Relaxed structures from a DFT study of the etch step *IrF4 + *F → IrF5(g) (the Ir is an adatom, and takes F from the terrace) on Ir(111) with 8.8 F per nm² on its terrace

They can include metastable forms and reference structures, such as a clean host or a free molecule. Learned potentials proposed many of the starting structures, and made any amorphous part.

A slab (F13Ir65), relaxed in r2SCAN+rVV10 with the first 32 atoms held:
78
Lattice="10.8437 0 0 -5.4218 9.3909 0 0 0 22.5" pbc="T T F"
Ir 0 1.565 6
Ir 2.711 1.565 6
Ir 5.422 1.565 6
Ir 8.133 1.565 6
Ir -1.355 3.913 6
Ir 1.355 3.913 6
Ir 4.066 3.913 6
Ir 6.777 3.913 6
Ir -2.711 6.261 6
Ir 0 6.261 6
Ir 2.711 6.261 6
Ir 5.422 6.261 6
Ir -4.066 8.608 6
Ir -1.355 8.608 6
Ir 1.355 8.608 6
Ir 4.066 8.608 6
Ir 1.355 0.783 8.213
Ir 4.066 0.783 8.213
Ir 6.777 0.783 8.213
Ir 9.488 0.783 8.213
Ir 0 3.13 8.213
Ir 2.711 3.13 8.213
Ir 5.422 3.13 8.213
Ir 8.133 3.13 8.213
Ir -1.356 5.478 8.213
Ir 1.355 5.478 8.213
Ir 4.066 5.478 8.213
Ir 6.777 5.478 8.213
Ir -2.711 7.826 8.213
Ir 0 7.826 8.213
Ir 2.711 7.826 8.213
Ir 5.422 7.826 8.213
Ir 10.835 0.002 10.45
Ir 1.355 2.342 10.441
Ir -1.34 2.361 10.416
Ir 4.057 2.368 10.378
Ir 6.763 2.359 10.417
Ir -2.713 4.702 10.45
Ir -0.002 4.724 10.396
Ir 2.723 4.7 10.421
Ir -1.372 7.056 10.438
Ir 1.358 7.052 10.435
Ir -2.738 9.386 10.382
Ir 0.012 9.384 10.377
Ir 2.724 9.376 10.417
Ir 5.425 4.707 10.453
Ir 4.073 7.042 10.457
Ir 6.765 7.039 10.454
Ir 2.708 1.577 12.545
Ir 5.445 1.569 12.528
Ir 8.127 1.575 12.539
Ir -1.349 8.625 12.526
Ir -0.003 1.573 12.59
Ir -1.357 3.891 12.6
Ir 1.359 3.913 12.556
Ir 4.063 3.884 12.583
Ir 6.792 3.883 12.597
Ir -2.71 6.263 12.588
Ir -0.005 6.274 12.645
Ir 2.718 6.256 12.599
Ir 5.417 6.257 12.601
Ir -4.048 8.624 12.585
Ir 1.353 8.644 12.579
Ir 4.051 8.617 12.596
F 3.977 0.741 14.166
F -0.011 1.562 14.49
F 4.081 3.751 14.48
F 6.842 3.792 14.497
F -2.72 6.249 14.482
F 5.382 6.247 14.484
F 4.019 8.608 14.487
F -3.955 8.672 14.476
F 1.291 8.773 14.489
F -0.996 3.998 14.686
F 2.488 5.982 14.681
F -0.187 6.631 14.696
Ir 0.789 4.914 14.8
F 1.61 3.489 15.667

A slab (F13Ir65), relaxed in r2SCAN+rVV10 with the first 32 atoms held:
78
Lattice="10.8437 0 0 -5.4218 9.3909 0 0 0 22.5" pbc="T T F"
Ir 0 1.565 6
Ir 2.711 1.565 6
Ir 5.422 1.565 6
Ir 8.133 1.565 6
Ir -1.355 3.913 6
Ir 1.355 3.913 6
Ir 4.066 3.913 6
Ir 6.777 3.913 6
Ir -2.711 6.261 6
Ir 0 6.261 6
Ir 2.711 6.261 6
Ir 5.422 6.261 6
Ir -4.066 8.608 6
Ir -1.355 8.608 6
Ir 1.355 8.608 6
Ir 4.066 8.608 6
Ir 1.355 0.783 8.213
Ir 4.066 0.783 8.213
Ir 6.777 0.783 8.213
Ir 9.488 0.783 8.213
Ir 0 3.13 8.213
Ir 2.711 3.13 8.213
Ir 5.422 3.13 8.213
Ir 8.133 3.13 8.213
Ir -1.356 5.478 8.213
Ir 1.355 5.478 8.213
Ir 4.066 5.478 8.213
Ir 6.777 5.478 8.213
Ir -2.711 7.826 8.213
Ir 0 7.826 8.213
Ir 2.711 7.826 8.213
Ir 5.422 7.826 8.213
Ir 8.134 0.001 10.353
Ir 1.349 2.339 10.443
Ir -1.358 2.367 10.396
Ir 6.769 2.37 10.396
Ir -0.007 4.699 10.438
Ir 2.691 4.689 10.404
Ir 5.414 4.707 10.448
Ir -1.371 7.041 10.449
Ir 1.348 7.071 10.429
Ir 4.07 7.053 10.441
Ir -5.4 9.377 10.384
Ir -2.712 9.39 10.448
Ir -0.029 9.385 10.384
Ir 4.066 2.354 10.463
Ir -2.717 4.711 10.451
Ir 6.774 7.038 10.455
Ir -0.017 1.547 12.546
Ir 8.128 1.58 12.489
Ir 5.427 1.549 12.561
Ir 2.721 1.569 12.592
Ir -1.362 3.893 12.586
Ir 4.067 3.917 12.605
Ir 6.759 3.89 12.59
Ir -2.706 6.253 12.6
Ir 0.004 6.284 12.595
Ir 2.7 6.296 12.557
Ir 5.402 6.273 12.594
Ir -4.075 8.618 12.584
Ir -1.345 8.606 12.58
Ir 1.36 8.629 12.559
Ir 4.053 8.615 12.564
Ir 1.349 3.902 12.652
F 6.478 0.601 14.222
F 9.793 0.597 14.215
F 2.795 1.566 14.491
F -1.385 3.798 14.487
F 6.716 3.775 14.488
F -2.674 6.248 14.483
F 5.397 6.312 14.486
F -1.274 8.597 14.474
F -4.114 8.653 14.473
F 1.196 3.569 14.709
F 3.793 4.235 14.681
F 0.341 6.275 14.689
Ir 2.105 5.325 14.798
F 2.834 6.86 15.578

A slab (F13Ir65), relaxed in r2SCAN+rVV10 with the first 32 atoms held:
78
Lattice="10.8437 0 0 -5.4218 9.3909 0 0 0 22.5" pbc="T T F"
Ir 0 1.565 6
Ir 2.711 1.565 6
Ir 5.422 1.565 6
Ir 8.133 1.565 6
Ir -1.355 3.913 6
Ir 1.355 3.913 6
Ir 4.066 3.913 6
Ir 6.777 3.913 6
Ir -2.711 6.261 6
Ir 0 6.261 6
Ir 2.711 6.261 6
Ir 5.422 6.261 6
Ir -4.066 8.608 6
Ir -1.355 8.608 6
Ir 1.355 8.608 6
Ir 4.066 8.608 6
Ir 1.355 0.783 8.213
Ir 4.066 0.783 8.213
Ir 6.777 0.783 8.213
Ir 9.488 0.783 8.213
Ir 0 3.13 8.213
Ir 2.711 3.13 8.213
Ir 5.422 3.13 8.213
Ir 8.133 3.13 8.213
Ir -1.356 5.478 8.213
Ir 1.355 5.478 8.213
Ir 4.066 5.478 8.213
Ir 6.777 5.478 8.213
Ir -2.711 7.826 8.213
Ir 0 7.826 8.213
Ir 2.711 7.826 8.213
Ir 5.422 7.826 8.213
Ir 0.001 0.018 10.387
Ir 5.391 0.018 10.424
Ir 8.128 0.021 10.394
Ir 1.348 2.341 10.444
Ir -0.017 4.687 10.442
Ir 2.686 4.674 10.4
Ir -4.053 7.033 10.382
Ir -1.359 7.047 10.443
Ir 1.337 7.045 10.378
Ir 4.055 7.033 10.37
Ir 4.055 2.351 10.46
Ir 6.761 2.356 10.45
Ir 9.48 2.357 10.452
Ir 5.417 4.704 10.452
Ir 8.131 4.686 10.452
Ir -2.726 9.389 10.461
Ir 2.713 6.295 12.541
Ir 1.368 8.599 12.535
Ir 4.013 8.593 12.516
Ir -0.015 1.524 12.579
Ir 8.12 1.533 12.589
Ir 2.702 1.55 12.596
Ir 5.419 1.557 12.598
Ir -1.363 3.911 12.593
Ir 4.067 3.945 12.599
Ir 6.755 3.924 12.595
Ir -2.712 6.266 12.581
Ir 0.012 6.293 12.59
Ir 5.416 6.289 12.554
Ir -4.093 8.577 12.556
Ir -1.35 8.602 12.594
Ir 1.362 3.914 12.654
F 5.757 7.641 14.222
F -0.031 1.365 14.473
F 2.71 1.527 14.489
F 8.114 1.455 14.484
F 5.411 1.566 14.487
F -1.36 3.931 14.48
F 6.7 3.965 14.484
F -2.728 6.294 14.474
F -1.319 8.573 14.489
F 1.218 3.631 14.705
F 3.863 4.304 14.688
F 0.39 6.305 14.687
Ir 2.16 5.366 14.796
F 2.974 6.892 15.525

A slab (F8Ir64), relaxed in r2SCAN+rVV10 with the first 32 atoms held:
72
Lattice="10.8437 0 0 -5.4218 9.3909 0 0 0 22.5" pbc="T T F"
Ir 0 1.565 6
Ir 2.711 1.565 6
Ir 5.422 1.565 6
Ir 8.133 1.565 6
Ir -1.355 3.913 6
Ir 1.355 3.913 6
Ir 4.066 3.913 6
Ir 6.777 3.913 6
Ir -2.711 6.261 6
Ir 0 6.261 6
Ir 2.711 6.261 6
Ir 5.422 6.261 6
Ir -4.066 8.608 6
Ir -1.355 8.608 6
Ir 1.355 8.608 6
Ir 4.066 8.608 6
Ir 1.355 0.783 8.213
Ir 4.066 0.783 8.213
Ir 6.777 0.783 8.213
Ir 9.488 0.783 8.213
Ir 0 3.13 8.213
Ir 2.711 3.13 8.213
Ir 5.422 3.13 8.213
Ir 8.133 3.13 8.213
Ir -1.356 5.478 8.213
Ir 1.355 5.478 8.213
Ir 4.066 5.478 8.213
Ir 6.777 5.478 8.213
Ir -2.711 7.826 8.213
Ir 0 7.826 8.213
Ir 2.711 7.826 8.213
Ir 5.422 7.826 8.213
Ir 0 0.019 10.4
Ir 2.722 0.011 10.442
Ir 5.405 0.012 10.436
Ir 8.125 0.029 10.397
Ir 1.35 2.33 10.432
Ir 4.065 2.333 10.435
Ir -0.028 4.684 10.397
Ir 2.707 4.686 10.367
Ir 5.44 4.681 10.398
Ir -4.053 7.041 10.401
Ir 4.069 7.049 10.364
Ir -1.377 7.054 10.434
Ir 1.343 7.051 10.367
Ir 6.775 2.35 10.462
Ir 9.48 2.355 10.461
Ir 8.131 4.692 10.462
Ir 1.384 3.959 12.547
Ir 4.034 3.965 12.549
Ir 0.055 6.265 12.547
Ir 5.376 6.28 12.548
Ir 1.381 8.555 12.548
Ir 4.057 8.562 12.548
Ir 0.004 1.543 12.6
Ir 8.133 1.525 12.598
Ir 2.698 1.585 12.603
Ir 5.416 1.564 12.6
Ir -1.32 3.934 12.599
Ir 6.742 3.934 12.598
Ir -2.729 6.278 12.599
Ir 2.714 6.262 12.559
Ir -4.111 8.586 12.55
Ir -1.348 8.592 12.604
F 0.011 1.484 14.501
F 8.128 1.47 14.493
F 2.693 1.635 14.502
F 5.413 1.564 14.49
F -1.268 3.966 14.494
F 6.687 3.963 14.493
F -2.781 6.316 14.499
F -1.323 8.574 14.503

A slab (F13Ir65), relaxed in r2SCAN+rVV10 with the first 32 atoms held:
78
Lattice="10.8437 0 0 -5.4218 9.3909 0 0 0 22.5" pbc="T T F"
Ir 0 1.565 6
Ir 2.711 1.565 6
Ir 5.422 1.565 6
Ir 8.133 1.565 6
Ir -1.355 3.913 6
Ir 1.355 3.913 6
Ir 4.066 3.913 6
Ir 6.777 3.913 6
Ir -2.711 6.261 6
Ir 0 6.261 6
Ir 2.711 6.261 6
Ir 5.422 6.261 6
Ir -4.066 8.608 6
Ir -1.355 8.608 6
Ir 1.355 8.608 6
Ir 4.066 8.608 6
Ir 1.355 0.783 8.213
Ir 4.066 0.783 8.213
Ir 6.777 0.783 8.213
Ir 9.488 0.783 8.213
Ir 0 3.13 8.213
Ir 2.711 3.13 8.213
Ir 5.422 3.13 8.213
Ir 8.133 3.13 8.213
Ir -1.356 5.478 8.213
Ir 1.355 5.478 8.213
Ir 4.066 5.478 8.213
Ir 6.777 5.478 8.213
Ir -2.711 7.826 8.213
Ir 0 7.826 8.213
Ir 2.711 7.826 8.213
Ir 5.422 7.826 8.213
Ir 2.703 0.018 10.378
Ir 4.054 2.339 10.377
Ir 6.797 2.319 10.381
Ir -0.015 4.683 10.435
Ir 2.724 4.679 10.443
Ir 5.421 4.706 10.373
Ir 8.123 4.672 10.431
Ir -1.353 7.044 10.362
Ir 4.076 7.058 10.433
Ir 6.767 7.052 10.374
Ir 0 0 10.465
Ir 1.343 2.348 10.452
Ir 9.494 2.33 10.454
Ir 1.365 7.004 10.457
Ir -0.004 9.383 10.466
Ir 2.718 9.371 10.456
Ir 5.423 1.546 12.547
Ir 4.085 3.906 12.536
Ir 6.777 3.908 12.535
Ir -2.708 6.238 12.508
Ir 0.015 1.562 12.603
Ir 2.734 1.577 12.577
Ir 8.108 1.556 12.593
Ir -1.382 3.909 12.594
Ir 1.361 3.914 12.605
Ir 2.758 6.237 12.643
Ir 5.466 6.248 12.56
Ir -0.059 6.274 12.609
Ir -4.03 8.607 12.553
Ir -1.371 8.624 12.553
Ir 1.33 8.609 12.618
Ir 4.085 8.6 12.598
F 5.422 3.182 14.175
F -2.78 8.221 14.22
F 0.047 1.567 14.491
F 2.837 1.619 14.486
F 7.983 1.576 14.49
F -1.444 3.93 14.494
F 5.76 6.201 14.459
F 4.105 8.596 14.492
F 1.311 4.231 14.681
F 3.25 6.048 14.744
F -0.655 6.457 14.74
F 1.331 8.248 14.701
Ir 1.302 6.241 14.786
F 1.268 6.202 16.667

A slab (F13Ir65), relaxed in r2SCAN+rVV10 with the first 32 atoms held:
78
Lattice="10.8437 0 0 -5.4218 9.3909 0 0 0 22.5" pbc="T T F"
Ir 0 1.565 6
Ir 2.711 1.565 6
Ir 5.422 1.565 6
Ir 8.133 1.565 6
Ir -1.355 3.913 6
Ir 1.355 3.913 6
Ir 4.066 3.913 6
Ir 6.777 3.913 6
Ir -2.711 6.261 6
Ir 0 6.261 6
Ir 2.711 6.261 6
Ir 5.422 6.261 6
Ir -4.066 8.608 6
Ir -1.355 8.608 6
Ir 1.355 8.608 6
Ir 4.066 8.608 6
Ir 1.355 0.783 8.213
Ir 4.066 0.783 8.213
Ir 6.777 0.783 8.213
Ir 9.488 0.783 8.213
Ir 0 3.13 8.213
Ir 2.711 3.13 8.213
Ir 5.422 3.13 8.213
Ir 8.133 3.13 8.213
Ir -1.356 5.478 8.213
Ir 1.355 5.478 8.213
Ir 4.066 5.478 8.213
Ir 6.777 5.478 8.213
Ir -2.711 7.826 8.213
Ir 0 7.826 8.213
Ir 2.711 7.826 8.213
Ir 5.422 7.826 8.213
Ir 1.34 2.321 10.43
Ir 9.481 2.351 10.353
Ir 0.007 4.706 10.357
Ir 2.719 4.652 10.447
Ir 5.436 4.694 10.437
Ir 8.112 4.699 10.378
Ir 4.065 7.012 10.431
Ir -1.357 7.068 10.384
Ir -5.405 9.364 10.388
Ir 2.694 9.369 10.389
Ir 2.716 0 10.451
Ir 5.425 0 10.454
Ir 4.083 2.336 10.451
Ir 6.777 2.332 10.455
Ir -4.059 7.037 10.458
Ir 1.348 7.029 10.456
Ir -0.035 1.565 12.55
Ir -1.337 3.889 12.489
Ir 4.065 8.58 12.527
Ir 5.453 1.548 12.598
Ir 2.69 1.566 12.603
Ir 8.175 1.567 12.554
Ir 1.301 3.903 12.581
Ir 6.824 3.913 12.575
Ir -2.68 6.261 12.558
Ir -0.017 6.253 12.554
Ir 2.699 6.261 12.613
Ir 5.433 6.275 12.594
Ir -4.078 8.621 12.591
Ir -1.356 8.606 12.586
Ir 1.388 8.592 12.596
Ir 4.101 3.912 12.662
F 9.471 1.303 14.248
F -1.389 5.881 14.213
F 5.478 1.53 14.488
F 7.084 3.924 14.469
F 5.417 6.347 14.494
F -1.373 8.583 14.48
F 1.491 8.573 14.5
F -4.155 8.719 14.491
F 2.597 1.881 14.682
F 4.526 3.919 14.723
F 2.586 5.896 14.698
F 0.601 3.864 14.82
Ir 2.568 3.889 14.784
F 2.51 3.857 16.664

A slab (F13Ir65), relaxed in r2SCAN+rVV10 with the first 32 atoms held:
78
Lattice="10.8437 0 0 -5.4218 9.3909 0 0 0 22.5" pbc="T T F"
Ir 0 1.565 6
Ir 2.711 1.565 6
Ir 5.422 1.565 6
Ir 8.133 1.565 6
Ir -1.355 3.913 6
Ir 1.355 3.913 6
Ir 4.066 3.913 6
Ir 6.777 3.913 6
Ir -2.711 6.261 6
Ir 0 6.261 6
Ir 2.711 6.261 6
Ir 5.422 6.261 6
Ir -4.066 8.608 6
Ir -1.355 8.608 6
Ir 1.355 8.608 6
Ir 4.066 8.608 6
Ir 1.355 0.783 8.213
Ir 4.066 0.783 8.213
Ir 6.777 0.783 8.213
Ir 9.488 0.783 8.213
Ir 0 3.13 8.213
Ir 2.711 3.13 8.213
Ir 5.422 3.13 8.213
Ir 8.133 3.13 8.213
Ir -1.356 5.478 8.213
Ir 1.355 5.478 8.213
Ir 4.066 5.478 8.213
Ir 6.777 5.478 8.213
Ir -2.711 7.826 8.213
Ir 0 7.826 8.213
Ir 2.711 7.826 8.213
Ir 5.422 7.826 8.213
Ir 0.002 0 10.348
Ir 5.402 0.007 10.449
Ir 8.103 0.003 10.39
Ir 1.331 2.333 10.402
Ir 4.069 2.358 10.426
Ir 9.468 2.377 10.381
Ir -0.018 4.7 10.437
Ir 8.123 4.698 10.449
Ir -4.047 7.023 10.381
Ir 4.065 7.048 10.374
Ir 1.339 7.054 10.437
Ir -2.723 9.37 10.427
Ir 6.766 2.35 10.462
Ir 2.674 4.707 10.45
Ir 5.411 4.706 10.457
Ir -1.355 7.045 10.455
Ir -0.007 1.56 12.541
Ir 2.672 1.552 12.54
Ir 4.043 8.606 12.478
Ir 5.396 1.577 12.597
Ir 8.149 1.571 12.555
Ir 1.345 3.849 12.635
Ir -1.367 3.905 12.579
Ir 4.057 3.909 12.605
Ir 6.753 3.917 12.601
Ir -2.712 6.268 12.585
Ir 0.013 6.261 12.607
Ir 2.75 6.297 12.621
Ir 5.436 6.286 12.555
Ir -4.082 8.613 12.565
Ir -1.381 8.622 12.599
Ir 1.357 8.636 12.584
F 9.473 1.113 14.207
F 5.797 7.668 14.221
F 5.341 1.615 14.493
F -1.398 3.874 14.474
F 6.702 3.952 14.495
F -2.721 6.289 14.476
F -1.415 8.626 14.496
F 1.413 8.708 14.482
F 3.792 4.07 14.701
F 0.321 6.091 14.672
F 3.1 6.751 14.731
F 1.139 3.342 14.773
Ir 2.063 5.077 14.788
F 2.057 5.092 16.672
